Relaxed crystal structures

KBaCu2Te4 (I4mm), relaxed in r2SCAN+rVV10:
{"group": "I4mm", "cell": {"a": 4.449, "c": 23.184}, "sites": [["K", "2a", 0, 0, 0], ["Ba", "2a", 0, 0, 0.2453], ["Cu", "4b", 0, 0.5, 0.3727], ["Te", "2a", 0, 0, 0.4334], ["Te", "2a", 0, 0, 0.8054], ["Te", "4b", 0, 0.5, 0.1244]]}

KSrCu2Te4 (I4mm), relaxed in r2SCAN+rVV10:
{"group": "I4mm", "cell": {"a": 4.408, "c": 22.664}, "sites": [["K", "2a", 0, 0, 0], ["Sr", "2a", 0, 0, 0.244], ["Cu", "4b", 0, 0.5, 0.3674], ["Te", "2a", 0, 0, 0.4306], ["Te", "2a", 0, 0, 0.7973], ["Te", "4b", 0, 0.5, 0.1275]]}

KBaCu2Te4 (I4mm), relaxed in PBEsol:
{"group": "I4mm", "cell": {"a": 4.412, "c": 23.119}, "sites": [["K", "2a", 0, 0, 0], ["Ba", "2a", 0, 0, 0.2451], ["Cu", "4b", 0, 0.5, 0.3702], ["Te", "2a", 0, 0, 0.4312], ["Te", "2a", 0, 0, 0.8039], ["Te", "4b", 0, 0.5, 0.1259]]}

Cs2LiNbTe4 (Fddd), relaxed in r2SCAN+rVV10:
{"group": "Fddd", "origin": 2, "cell": {"a": 6.542, "b": 14.741, "c": 26.915}, "sites": [["Cs", "16g", 0.125, 0.125, 0.3033], ["Li", "8a", 0.125, 0.125, 0.125], ["Nb", "8b", 0.125, 0.125, 0.625], ["Te", "32h", 0.1092, 0.2733, 0.8193]]}
